Relaxed structures from a DFT study of an adlayer of OH on Co(0001)

They can include metastable forms and reference structures, such as a clean host or a free molecule. Learned potentials proposed many of the starting structures, and made any amorphous part.

A slab (Co64HO, net moment 104.4 μB), relaxed in rev-vdW-DF2 with the first 32 atoms held:
66
Lattice="9.913 0 0 -4.9565 8.5849 0 0 0 22.5" pbc="T T F"
Co 0 1.431 6
Co 2.478 1.431 6
Co 4.957 1.431 6
Co 7.435 1.431 6
Co -1.239 3.577 6
Co 1.239 3.577 6
Co 3.717 3.577 6
Co 6.196 3.577 6
Co -2.478 5.723 6
Co 0 5.723 6
Co 2.478 5.723 6
Co 4.957 5.723 6
Co -3.717 7.87 6
Co -1.239 7.87 6
Co 1.239 7.87 6
Co 3.717 7.87 6
Co 1.239 0.715 8.001
Co 3.717 0.715 8.001
Co 6.196 0.715 8.001
Co 8.674 0.715 8.001
Co 0 2.862 8.001
Co 2.478 2.862 8.001
Co 4.957 2.862 8.001
Co 7.435 2.862 8.001
Co -1.239 5.008 8.001
Co 1.239 5.008 8.001
Co 3.717 5.008 8.001
Co 6.196 5.008 8.001
Co -2.478 7.154 8.001
Co 0 7.154 8.001
Co 2.478 7.154 8.001
Co 4.957 7.154 8.001
Co 0.011 1.429 10.031
Co 2.487 1.43 10.031
Co -1.234 3.567 10.037
Co 1.249 3.575 10.035
Co 3.731 3.569 10.039
Co -2.466 5.716 10.03
Co 0.011 5.717 10.034
Co 2.485 5.715 10.035
Co 4.962 5.716 10.031
Co -3.708 7.864 10.04
Co -1.227 7.862 10.03
Co 1.25 7.87 10.037
Co 3.724 7.861 10.031
Co 4.972 1.429 10.07
Co 7.44 1.427 10.07
Co 6.205 3.565 10.07
Co 1.247 0.712 11.978
Co 3.688 0.692 11.967
Co 8.719 0.689 11.969
Co 0.012 2.855 11.974
Co 2.481 2.856 11.976
Co -1.233 5.008 11.973
Co 1.245 5.004 11.98
Co 3.724 5.008 11.976
Co 6.201 5.045 11.967
Co -2.468 7.148 11.977
Co 0.003 7.149 11.973
Co 2.49 7.147 11.974
Co 4.963 7.15 11.978
Co 6.204 0.668 12.059
Co 4.925 2.88 12.06
Co 7.48 2.878 12.059
O 6.201 2.143 13.402
H 6.194 2.146 14.375

A slab (Co64HO, net moment 104.5 μB), relaxed in rev-vdW-DF2 with the first 32 atoms held:
66
Lattice="9.913 0 0 -4.9565 8.5849 0 0 0 22.5" pbc="T T F"
Co 0 1.431 6
Co 2.478 1.431 6
Co 4.957 1.431 6
Co 7.435 1.431 6
Co -1.239 3.577 6
Co 1.239 3.577 6
Co 3.717 3.577 6
Co 6.196 3.577 6
Co -2.478 5.723 6
Co 0 5.723 6
Co 2.478 5.723 6
Co 4.957 5.723 6
Co -3.717 7.87 6
Co -1.239 7.87 6
Co 1.239 7.87 6
Co 3.717 7.87 6
Co 1.239 0.715 8.001
Co 3.717 0.715 8.001
Co 6.196 0.715 8.001
Co 8.674 0.715 8.001
Co 0 2.862 8.001
Co 2.478 2.862 8.001
Co 4.957 2.862 8.001
Co 7.435 2.862 8.001
Co -1.239 5.008 8.001
Co 1.239 5.008 8.001
Co 3.717 5.008 8.001
Co 6.196 5.008 8.001
Co -2.478 7.154 8.001
Co 0 7.154 8.001
Co 2.478 7.154 8.001
Co 4.957 7.154 8.001
Co 0.01 1.425 10.031
Co 2.487 1.424 10.034
Co 4.965 1.424 10.033
Co 7.444 1.425 10.037
Co -1.23 3.572 10.037
Co 3.726 3.58 10.05
Co 6.205 3.572 10.037
Co -2.468 5.72 10.033
Co 4.958 5.715 10.05
Co -3.707 7.865 10.034
Co -1.23 7.864 10.036
Co 1.251 3.582 10.05
Co 0.018 5.716 10.051
Co 2.488 5.718 10.069
Co 1.254 7.858 10.051
Co 3.719 7.857 10.05
Co 1.24 0.715 11.978
Co 3.727 0.714 11.98
Co 6.202 0.719 11.977
Co 8.682 0.717 11.976
Co 2.486 2.816 11.97
Co 0.003 2.854 11.976
Co 4.969 2.853 11.977
Co 7.443 2.857 11.983
Co -1.239 5.001 11.977
Co 6.209 5.001 11.977
Co -2.472 7.146 11.98
Co -0.031 7.172 11.972
Co 5 7.17 11.97
Co 1.189 4.974 12.052
Co 3.782 4.97 12.055
Co 2.482 7.214 12.052
O 2.486 5.719 13.364
H 2.488 5.718 14.337

A slab (Co64HO, net moment 104.5 μB), relaxed in rev-vdW-DF2 with the first 32 atoms held:
66
Lattice="9.913 0 0 -4.9565 8.5849 0 0 0 22.5" pbc="T T F"
Co 0 1.431 6
Co 2.478 1.431 6
Co 4.957 1.431 6
Co 7.435 1.431 6
Co -1.239 3.577 6
Co 1.239 3.577 6
Co 3.717 3.577 6
Co 6.196 3.577 6
Co -2.478 5.723 6
Co 0 5.723 6
Co 2.478 5.723 6
Co 4.957 5.723 6
Co -3.717 7.87 6
Co -1.239 7.87 6
Co 1.239 7.87 6
Co 3.717 7.87 6
Co 1.239 0.715 8.001
Co 3.717 0.715 8.001
Co 6.196 0.715 8.001
Co 8.674 0.715 8.001
Co 0 2.862 8.001
Co 2.478 2.862 8.001
Co 4.957 2.862 8.001
Co 7.435 2.862 8.001
Co -1.239 5.008 8.001
Co 1.239 5.008 8.001
Co 3.717 5.008 8.001
Co 6.196 5.008 8.001
Co -2.478 7.154 8.001
Co 0 7.154 8.001
Co 2.478 7.154 8.001
Co 4.957 7.154 8.001
Co 0.009 1.425 10.036
Co 2.488 1.425 10.03
Co 4.965 1.424 10.032
Co 7.443 1.424 10.032
Co -1.23 3.571 10.036
Co 1.248 3.571 10.035
Co 3.729 3.581 10.048
Co 6.204 3.579 10.048
Co -2.477 5.714 10.048
Co 0.01 5.72 10.032
Co 2.495 5.716 10.049
Co -3.716 7.857 10.049
Co -1.229 7.865 10.032
Co 1.247 7.864 10.034
Co 3.732 7.858 10.05
Co 4.966 5.717 10.065
Co 1.247 0.717 11.974
Co 3.718 0.714 11.976
Co 6.205 0.714 11.978
Co 8.679 0.719 11.975
Co 4.964 2.815 11.967
Co 0.008 2.857 11.981
Co 2.48 2.853 11.974
Co 7.448 2.853 11.975
Co -1.226 5 11.975
Co 1.238 5 11.974
Co 3.666 4.973 12.047
Co 0.005 7.146 11.978
Co -2.435 7.169 11.967
Co 2.446 7.172 11.969
Co 4.96 7.214 12.049
Co 6.26 4.97 12.052
O 4.96 5.716 13.359
H 4.958 5.712 14.332

A slab (Co64H4O4, net moment 105.6 μB), relaxed in rev-vdW-DF2 with the first 32 atoms held:
72
Lattice="9.913 0 0 -4.9565 8.5849 0 0 0 22.5" pbc="T T F"
Co 0 1.431 6
Co 2.478 1.431 6
Co 4.957 1.431 6
Co 7.435 1.431 6
Co -1.239 3.577 6
Co 1.239 3.577 6
Co 3.717 3.577 6
Co 6.196 3.577 6
Co -2.478 5.723 6
Co 0 5.723 6
Co 2.478 5.723 6
Co 4.957 5.723 6
Co -3.717 7.87 6
Co -1.239 7.87 6
Co 1.239 7.87 6
Co 3.717 7.87 6
Co 1.239 0.715 8.001
Co 3.717 0.715 8.001
Co 6.196 0.715 8.001
Co 8.674 0.715 8.001
Co 0 2.862 8.001
Co 2.478 2.862 8.001
Co 4.957 2.862 8.001
Co 7.435 2.862 8.001
Co -1.239 5.008 8.001
Co 1.239 5.008 8.001
Co 3.717 5.008 8.001
Co 6.196 5.008 8.001
Co -2.478 7.154 8.001
Co 0 7.154 8.001
Co 2.478 7.154 8.001
Co 4.957 7.154 8.001
Co 0.012 1.435 10.035
Co 2.472 1.434 10.034
Co 4.968 1.435 10.035
Co 7.429 1.434 10.034
Co -1.237 3.576 10.026
Co 1.242 3.565 10.035
Co 3.72 3.576 10.026
Co 6.198 3.565 10.035
Co -2.467 5.727 10.035
Co -0.006 5.727 10.034
Co 2.49 5.727 10.035
Co 4.951 5.727 10.034
Co -3.715 7.868 10.026
Co -1.237 7.858 10.035
Co 1.241 7.868 10.026
Co 3.72 7.858 10.035
Co 3.719 0.715 11.91
Co 8.676 0.715 11.91
Co 1.241 5.007 11.91
Co 6.198 5.007 11.91
Co 1.242 0.691 12.024
Co 6.198 0.691 12.024
Co -0.019 2.873 12.024
Co 2.501 2.872 12.024
Co 4.938 2.873 12.024
Co 7.458 2.872 12.024
Co -1.236 4.983 12.024
Co 3.72 4.984 12.023
Co -2.497 7.166 12.024
Co 0.023 7.165 12.024
Co 2.46 7.165 12.024
Co 4.979 7.165 12.024
O 1.24 2.146 13.4
O 6.196 2.146 13.4
O -1.239 6.439 13.4
O 3.718 6.438 13.4
H 1.234 2.147 14.372
H 6.191 2.148 14.372
H -1.244 6.44 14.372
H 3.713 6.44 14.372

A slab (Co64H4O4, net moment 105.8 μB), relaxed in rev-vdW-DF2 with the first 32 atoms held:
72
Lattice="9.913 0 0 -4.9565 8.5849 0 0 0 22.5" pbc="T T F"
Co 0 1.431 6
Co 2.478 1.431 6
Co 4.957 1.431 6
Co 7.435 1.431 6
Co -1.239 3.577 6
Co 1.239 3.577 6
Co 3.717 3.577 6
Co 6.196 3.577 6
Co -2.478 5.723 6
Co 0 5.723 6
Co 2.478 5.723 6
Co 4.957 5.723 6
Co -3.717 7.87 6
Co -1.239 7.87 6
Co 1.239 7.87 6
Co 3.717 7.87 6
Co 1.239 0.715 8.001
Co 3.717 0.715 8.001
Co 6.196 0.715 8.001
Co 8.674 0.715 8.001
Co 0 2.862 8.001
Co 2.478 2.862 8.001
Co 4.957 2.862 8.001
Co 7.435 2.862 8.001
Co -1.239 5.008 8.001
Co 1.239 5.008 8.001
Co 3.717 5.008 8.001
Co 6.196 5.008 8.001
Co -2.478 7.154 8.001
Co 0 7.154 8.001
Co 2.478 7.154 8.001
Co 4.957 7.154 8.001
Co 0.005 1.42 10.04
Co 2.484 1.427 10.032
Co 4.952 1.43 10.031
Co 7.446 1.437 10.03
Co -1.25 3.575 10.015
Co 1.251 3.579 10.034
Co 6.198 3.576 10.04
Co -2.483 5.722 10.031
Co 0.011 5.729 10.03
Co 2.484 5.713 10.04
Co 4.963 5.72 10.032
Co -1.237 7.869 10.04
Co 1.228 7.868 10.015
Co 3.729 7.871 10.034
Co 3.727 3.572 10.062
Co -3.708 7.865 10.062
Co 6.234 0.697 11.928
Co -0.028 2.881 11.926
Co -1.2 4.989 11.928
Co 2.45 7.173 11.926
Co 8.651 0.722 12.044
Co 1.23 0.766 12.011
Co 3.723 0.763 12.015
Co 2.469 2.84 12.025
Co 4.945 2.806 12.01
Co 7.485 2.844 12.027
Co 1.216 5.014 12.044
Co 3.708 5.058 12.011
Co 6.201 5.056 12.015
Co -2.49 7.098 12.01
Co 0.05 7.136 12.028
Co 4.947 7.133 12.025
O 6.19 3.582 13.362
O 2.5 4.292 13.405
O -1.245 7.874 13.362
O -4.935 8.584 13.405
H 6.242 3.575 14.332
H -1.194 7.868 14.332
H 9.875 0.023 14.374
H 2.442 4.315 14.375

A slab (Co64H4O4, net moment 105.6 μB), relaxed in rev-vdW-DF2 with the first 32 atoms held:
72
Lattice="9.913 0 0 -4.9565 8.5849 0 0 0 22.5" pbc="T T F"
Co 0 1.431 6
Co 2.478 1.431 6
Co 4.957 1.431 6
Co 7.435 1.431 6
Co -1.239 3.577 6
Co 1.239 3.577 6
Co 3.717 3.577 6
Co 6.196 3.577 6
Co -2.478 5.723 6
Co 0 5.723 6
Co 2.478 5.723 6
Co 4.957 5.723 6
Co -3.717 7.87 6
Co -1.239 7.87 6
Co 1.239 7.87 6
Co 3.717 7.87 6
Co 1.239 0.715 8.001
Co 3.717 0.715 8.001
Co 6.196 0.715 8.001
Co 8.674 0.715 8.001
Co 0 2.862 8.001
Co 2.478 2.862 8.001
Co 4.957 2.862 8.001
Co 7.435 2.862 8.001
Co -1.239 5.008 8.001
Co 1.239 5.008 8.001
Co 3.717 5.008 8.001
Co 6.196 5.008 8.001
Co -2.478 7.154 8.001
Co 0 7.154 8.001
Co 2.478 7.154 8.001
Co 4.957 7.154 8.001
Co 0.009 1.43 10.044
Co 2.473 1.43 10.043
Co 4.963 1.442 10.018
Co 7.431 1.441 10.018
Co -1.24 3.575 10.038
Co 1.241 3.563 10.031
Co 3.723 3.575 10.038
Co 6.198 3.574 10.04
Co -0.009 5.73 10.031
Co 2.491 5.731 10.033
Co 4.961 5.724 10.048
Co -3.715 7.869 10.019
Co -1.239 7.861 10.039
Co 1.24 7.859 10.021
Co 3.72 7.862 10.04
Co -2.48 5.723 10.05
Co 3.753 0.731 11.928
Co 6.196 0.676 11.936
Co 8.641 0.733 11.928
Co 1.24 5.001 11.909
Co 1.242 0.684 12.029
Co 4.923 2.828 12.022
Co 7.471 2.828 12.024
Co -0.019 2.868 12.032
Co 2.501 2.869 12.031
Co -1.192 4.994 12.004
Co 3.675 4.996 12.006
Co 6.195 5.02 11.981
Co -2.494 7.17 12.018
Co 0.02 7.168 12.039
Co 2.46 7.17 12.043
Co 4.974 7.172 12.016
O 1.239 2.135 13.403
O 6.197 3.58 13.371
O -1.254 6.429 13.402
O 3.734 6.432 13.403
H 6.197 3.492 14.339
H 1.23 2.122 14.374
H -1.217 6.482 14.372
H 3.697 6.482 14.373

A slab (Co64H4O4, net moment 106 μB), relaxed in rev-vdW-DF2 with the first 32 atoms held:
72
Lattice="9.913 0 0 -4.9565 8.5849 0 0 0 22.5" pbc="T T F"
Co 0 1.431 6
Co 2.478 1.431 6
Co 4.957 1.431 6
Co 7.435 1.431 6
Co -1.239 3.577 6
Co 1.239 3.577 6
Co 3.717 3.577 6
Co 6.196 3.577 6
Co -2.478 5.723 6
Co 0 5.723 6
Co 2.478 5.723 6
Co 4.957 5.723 6
Co -3.717 7.87 6
Co -1.239 7.87 6
Co 1.239 7.87 6
Co 3.717 7.87 6
Co 1.239 0.715 8.001
Co 3.717 0.715 8.001
Co 6.196 0.715 8.001
Co 8.674 0.715 8.001
Co 0 2.862 8.001
Co 2.478 2.862 8.001
Co 4.957 2.862 8.001
Co 7.435 2.862 8.001
Co -1.239 5.008 8.001
Co 1.239 5.008 8.001
Co 3.717 5.008 8.001
Co 6.196 5.008 8.001
Co -2.478 7.154 8.001
Co 0 7.154 8.001
Co 2.478 7.154 8.001
Co 4.957 7.154 8.001
Co -0.009 1.421 10.022
Co 2.49 1.425 10.028
Co 4.96 1.428 10.045
Co 7.438 1.426 10.041
Co 1.241 3.59 10.019
Co 3.723 3.572 10.02
Co -0.002 5.716 10.049
Co 2.472 5.729 10.037
Co 4.965 5.729 10.029
Co -3.728 7.865 10.027
Co -1.226 7.873 10.029
Co 1.242 7.868 10.043
Co 3.72 7.868 10.047
Co -1.24 3.589 10.059
Co 6.191 3.572 10.06
Co -2.469 5.711 10.059
Co 1.27 0.734 11.945
Co 0.039 2.811 11.937
Co 2.447 2.874 11.945
Co 3.717 4.971 11.932
Co -2.505 7.202 11.932
Co 3.672 0.689 12.034
Co 6.2 0.713 11.993
Co 8.687 0.766 12.03
Co 7.489 2.837 12.005
Co 4.912 2.901 12.015
Co 1.298 4.971 12.034
Co 6.171 5.031 12.034
Co 2.477 7.149 11.992
Co 5.013 7.123 12.039
Co -0.002 7.164 11.989
Co -1.262 5 12.111
O 4.956 1.441 13.379
O 7.311 4.203 13.435
O 0.105 5.778 13.403
O 3.729 7.867 13.372
H 4.887 1.43 14.348
H 3.787 7.864 14.342
H 7.281 4.198 14.407
H 0.163 5.797 14.374

A slab (Co64H6O6, net moment 106.2 μB), relaxed in rev-vdW-DF2 with the first 32 atoms held:
76
Lattice="9.913 0 0 -4.9565 8.5849 0 0 0 22.5" pbc="T T F"
Co 0 1.431 6
Co 2.478 1.431 6
Co 4.957 1.431 6
Co 7.435 1.431 6
Co -1.239 3.577 6
Co 1.239 3.577 6
Co 3.717 3.577 6
Co 6.196 3.577 6
Co -2.478 5.723 6
Co 0 5.723 6
Co 2.478 5.723 6
Co 4.957 5.723 6
Co -3.717 7.87 6
Co -1.239 7.87 6
Co 1.239 7.87 6
Co 3.717 7.87 6
Co 1.239 0.715 8.001
Co 3.717 0.715 8.001
Co 6.196 0.715 8.001
Co 8.674 0.715 8.001
Co 0 2.862 8.001
Co 2.478 2.862 8.001
Co 4.957 2.862 8.001
Co 7.435 2.862 8.001
Co -1.239 5.008 8.001
Co 1.239 5.008 8.001
Co 3.717 5.008 8.001
Co 6.196 5.008 8.001
Co -2.478 7.154 8.001
Co 0 7.154 8.001
Co 2.478 7.154 8.001
Co 4.957 7.154 8.001
Co 0.011 1.439 10.031
Co 2.485 1.428 10.032
Co 4.958 1.421 10.048
Co 7.427 1.419 10.015
Co -1.241 3.576 10.038
Co 1.238 3.567 10.042
Co 3.717 3.574 10.048
Co 6.19 3.583 10.02
Co -2.477 5.713 10.048
Co -0.007 5.711 10.015
Co 2.489 5.732 10.031
Co 4.963 5.72 10.032
Co -3.717 7.867 10.048
Co -1.245 7.876 10.02
Co 1.238 7.869 10.038
Co 3.716 7.86 10.042
Co 7.422 2.816 11.944
Co -0.012 7.109 11.944
Co 6.228 0.694 12.017
Co 8.705 0.749 11.958
Co 1.234 0.77 12.001
Co 3.701 0.756 12.025
Co 2.488 2.85 12.021
Co 4.936 2.811 11.988
Co -0.026 2.893 12.022
Co -1.207 4.986 12.017
Co 1.27 5.041 11.958
Co 6.18 5.049 12.024
Co 3.713 5.062 12.001
Co -2.498 7.104 11.988
Co 4.966 7.142 12.021
Co 2.452 7.185 12.022
O 6.177 3.57 13.379
O 2.448 4.276 13.399
O -1.257 7.862 13.379
O 4.927 8.569 13.399
O -0.581 3.962 13.62
O 1.898 8.254 13.62
H -1.34 3.572 14.095
H 1.139 7.865 14.096
H 5.924 3.535 14.318
H 2.037 4.248 14.282
H -1.51 7.827 14.318
H 4.516 8.541 14.282

A slab (Co64H6O6, net moment 106.8 μB), relaxed in rev-vdW-DF2 with the first 32 atoms held:
76
Lattice="9.913 0 0 -4.9565 8.5849 0 0 0 22.5" pbc="T T F"
Co 0 1.431 6
Co 2.478 1.431 6
Co 4.957 1.431 6
Co 7.435 1.431 6
Co -1.239 3.577 6
Co 1.239 3.577 6
Co 3.717 3.577 6
Co 6.196 3.577 6
Co -2.478 5.723 6
Co 0 5.723 6
Co 2.478 5.723 6
Co 4.957 5.723 6
Co -3.717 7.87 6
Co -1.239 7.87 6
Co 1.239 7.87 6
Co 3.717 7.87 6
Co 1.239 0.715 8.001
Co 3.717 0.715 8.001
Co 6.196 0.715 8.001
Co 8.674 0.715 8.001
Co 0 2.862 8.001
Co 2.478 2.862 8.001
Co 4.957 2.862 8.001
Co 7.435 2.862 8.001
Co -1.239 5.008 8.001
Co 1.239 5.008 8.001
Co 3.717 5.008 8.001
Co 6.196 5.008 8.001
Co -2.478 7.154 8.001
Co 0 7.154 8.001
Co 2.478 7.154 8.001
Co 4.957 7.154 8.001
Co -0.002 1.422 10.023
Co 2.479 1.428 10.016
Co 7.431 1.427 10.015
Co -1.253 3.583 10.004
Co 1.252 3.582 10.003
Co -2.483 5.718 10.025
Co 2.481 5.718 10.023
Co 4.955 5.718 10.041
Co -3.714 7.864 10.037
Co 3.715 7.865 10.038
Co 4.956 1.44 10.056
Co 3.731 3.571 10.056
Co 6.182 3.57 10.055
Co -0.001 5.744 10.064
Co -1.224 7.864 10.062
Co 1.222 7.863 10.062
Co -0.001 2.863 11.892
Co 3.686 0.745 11.975
Co 6.227 0.743 11.975
Co 1.227 0.751 11.991
Co 8.682 0.755 11.991
Co 2.421 2.846 11.98
Co 7.487 2.845 11.98
Co -1.241 4.976 11.965
Co 1.239 4.98 11.963
Co 3.69 5.073 12.009
Co 6.219 5.073 12.008
Co -2.515 7.128 11.976
Co 2.511 7.13 11.974
Co 4.957 7.131 12.018
Co 4.955 2.81 12.137
Co -0.004 7.166 12.273
O -0.002 0.007 13.406
O 3.55 3.634 13.387
O 6.363 3.639 13.388
O 0.002 5.441 13.445
O -1.488 8.002 13.431
O 1.49 8.005 13.434
H 0.039 0.054 14.376
H 3.463 3.647 14.355
H 6.479 3.665 14.353
H 0.019 5.172 14.378
H -1.579 8.062 14.397
H 1.675 8.112 14.382

A slab (Co64H6O6, net moment 106 μB), relaxed in rev-vdW-DF2 with the first 32 atoms held:
76
Lattice="9.913 0 0 -4.9565 8.5849 0 0 0 22.5" pbc="T T F"
Co 0 1.431 6
Co 2.478 1.431 6
Co 4.957 1.431 6
Co 7.435 1.431 6
Co -1.239 3.577 6
Co 1.239 3.577 6
Co 3.717 3.577 6
Co 6.196 3.577 6
Co -2.478 5.723 6
Co 0 5.723 6
Co 2.478 5.723 6
Co 4.957 5.723 6
Co -3.717 7.87 6
Co -1.239 7.87 6
Co 1.239 7.87 6
Co 3.717 7.87 6
Co 1.239 0.715 8.001
Co 3.717 0.715 8.001
Co 6.196 0.715 8.001
Co 8.674 0.715 8.001
Co 0 2.862 8.001
Co 2.478 2.862 8.001
Co 4.957 2.862 8.001
Co 7.435 2.862 8.001
Co -1.239 5.008 8.001
Co 1.239 5.008 8.001
Co 3.717 5.008 8.001
Co 6.196 5.008 8.001
Co -2.478 7.154 8.001
Co 0 7.154 8.001
Co 2.478 7.154 8.001
Co 4.957 7.154 8.001
Co 0.009 1.426 10.031
Co 2.469 1.43 10.042
Co 4.951 1.423 10.021
Co 7.435 1.432 10.026
Co -1.233 3.567 10.032
Co 6.194 3.583 10.021
Co -2.483 5.715 10.021
Co 0 5.724 10.026
Co 2.488 5.718 10.031
Co 4.948 5.722 10.042
Co -1.24 7.876 10.021
Co 1.246 7.86 10.032
Co 1.249 3.564 10.052
Co 3.718 3.579 10.051
Co -3.717 7.871 10.051
Co 3.727 7.856 10.052
Co 3.718 0.745 12
Co 6.209 0.697 11.967
Co 1.203 0.757 12.039
Co 8.652 0.762 11.965
Co 2.507 2.849 12.032
Co 4.959 2.807 11.972
Co -0.009 2.86 12.017
Co 7.436 2.862 11.97
Co -1.226 4.99 11.967
Co 3.682 5.049 12.039
Co 6.196 5.037 12
Co 1.218 5.054 11.965
Co -2.475 7.1 11.972
Co 4.986 7.141 12.032
Co 0.001 7.155 11.97
Co 2.469 7.152 12.017
O 6.147 3.607 13.376
O -0.017 4.29 13.434
O -1.288 7.899 13.376
O 2.46 8.582 13.434
O 3.152 3.92 13.595
O -4.285 8.213 13.595
H 2.393 4.276 14.098
H 4.87 8.568 14.098
H 5.715 3.688 14.245
H -1.72 7.98 14.245
H 7.098 0.006 14.353
H -0.335 4.302 14.354

A slab (Co64H6O6, net moment 106.6 μB), relaxed in rev-vdW-DF2 with the first 32 atoms held:
76
Lattice="9.913 0 0 -4.9565 8.5849 0 0 0 22.5" pbc="T T F"
Co 0 1.431 6
Co 2.478 1.431 6
Co 4.957 1.431 6
Co 7.435 1.431 6
Co -1.239 3.577 6
Co 1.239 3.577 6
Co 3.717 3.577 6
Co 6.196 3.577 6
Co -2.478 5.723 6
Co 0 5.723 6
Co 2.478 5.723 6
Co 4.957 5.723 6
Co -3.717 7.87 6
Co -1.239 7.87 6
Co 1.239 7.87 6
Co 3.717 7.87 6
Co 1.239 0.715 8.001
Co 3.717 0.715 8.001
Co 6.196 0.715 8.001
Co 8.674 0.715 8.001
Co 0 2.862 8.001
Co 2.478 2.862 8.001
Co 4.957 2.862 8.001
Co 7.435 2.862 8.001
Co -1.239 5.008 8.001
Co 1.239 5.008 8.001
Co 3.717 5.008 8.001
Co 6.196 5.008 8.001
Co -2.478 7.154 8.001
Co 0 7.154 8.001
Co 2.478 7.154 8.001
Co 4.957 7.154 8.001
Co 0.008 1.427 10.039
Co 2.454 1.44 10.024
Co 4.96 1.45 10.005
Co 7.431 1.437 10.042
Co -1.244 3.582 10.038
Co 1.235 3.581 10.028
Co 6.194 3.586 10.044
Co -2.491 5.732 10.027
Co 4.948 5.703 10.039
Co -3.724 7.872 10.036
Co -1.233 7.851 10.038
Co 1.226 7.865 10.048
Co 3.702 7.875 10
Co 3.712 3.585 10.051
Co 0.003 5.736 10.052
Co 2.475 5.721 10.059
Co 3.735 0.724 11.875
Co 4.907 7.145 11.925
Co 8.709 0.692 11.975
Co 6.17 0.768 11.978
Co 0.03 2.817 11.989
Co 2.436 2.834 12.002
Co 5.006 2.829 12.007
Co 7.428 2.881 12.025
Co -1.284 5.016 11.966
Co 1.236 4.966 11.995
Co 6.258 5.016 12.027
Co -2.468 7.195 11.993
Co 2.503 7.169 11.981
Co 1.288 0.679 12.05
Co 3.671 5.047 12.091
Co -0.031 7.183 12.145
O 8.693 2.111 13.393
O 3.735 3.485 13.372
O -0.048 5.548 13.401
O 1.385 7.997 13.396
O 5.232 5.874 13.477
O -3.113 8.156 13.661
H 5.732 6.537 14.011
H -2.386 8.576 14.158
H 3.916 3.746 14.293
H -1.13 2.05 14.359
H -0.125 5.392 14.357
H 1.489 8.044 14.361

A slab (Co64H8O8, net moment 107.3 μB), relaxed in rev-vdW-DF2 with the first 32 atoms held:
80
Lattice="9.913 0 0 -4.9565 8.5849 0 0 0 22.5" pbc="T T F"
Co 0 1.431 6
Co 2.478 1.431 6
Co 4.957 1.431 6
Co 7.435 1.431 6
Co -1.239 3.577 6
Co 1.239 3.577 6
Co 3.717 3.577 6
Co 6.196 3.577 6
Co -2.478 5.723 6
Co 0 5.723 6
Co 2.478 5.723 6
Co 4.957 5.723 6
Co -3.717 7.87 6
Co -1.239 7.87 6
Co 1.239 7.87 6
Co 3.717 7.87 6
Co 1.239 0.715 8.001
Co 3.717 0.715 8.001
Co 6.196 0.715 8.001
Co 8.674 0.715 8.001
Co 0 2.862 8.001
Co 2.478 2.862 8.001
Co 4.957 2.862 8.001
Co 7.435 2.862 8.001
Co -1.239 5.008 8.001
Co 1.239 5.008 8.001
Co 3.717 5.008 8.001
Co 6.196 5.008 8.001
Co -2.478 7.154 8.001
Co 0 7.154 8.001
Co 2.478 7.154 8.001
Co 4.957 7.154 8.001
Co 0.003 1.406 10.03
Co 4.949 1.438 10.006
Co 7.449 1.451 9.999
Co 1.229 3.578 9.993
Co 3.71 3.584 10.019
Co 2.466 5.721 10.016
Co 4.965 5.715 10.014
Co -1.249 7.869 10.006
Co 1.234 7.869 10.018
Co 3.698 7.854 10.002
Co 2.445 1.418 10.066
Co -1.241 3.597 10.09
Co 6.202 3.584 10.064
Co -2.471 5.726 10.091
Co -0.016 5.732 10.059
Co -3.717 7.876 10.057
Co 8.662 0.643 11.949
Co 6.212 0.768 11.908
Co 0.056 2.776 11.92
Co 4.902 7.184 11.94
Co 3.754 0.735 11.952
Co 2.509 2.886 11.97
Co 4.931 2.864 11.956
Co 1.249 4.946 11.957
Co 3.68 5.016 11.967
Co 2.419 7.121 11.983
Co -2.423 7.215 11.999
Co 0.002 7.226 11.995
Co 7.414 2.853 12.077
Co 6.22 5.004 12.078
Co -1.138 5.033 12.225
Co 1.201 0.683 12.254
O 3.719 2.161 13.4
O 4.868 5.812 13.355
O 7.567 1.189 13.488
O 7.433 4.261 13.473
O 1.254 7.408 13.577
O 0.5 2.045 13.694
O 0.347 4.911 13.685
O -3.068 7.961 13.678
H 7.135 0.444 13.977
H 0.405 3.997 14.05
H 1.067 6.552 14.039
H -0.301 1.652 14.099
H -2.39 8.414 14.214
H 5.071 6.091 14.266
H 3.61 2.326 14.352
H 7.481 4.174 14.441
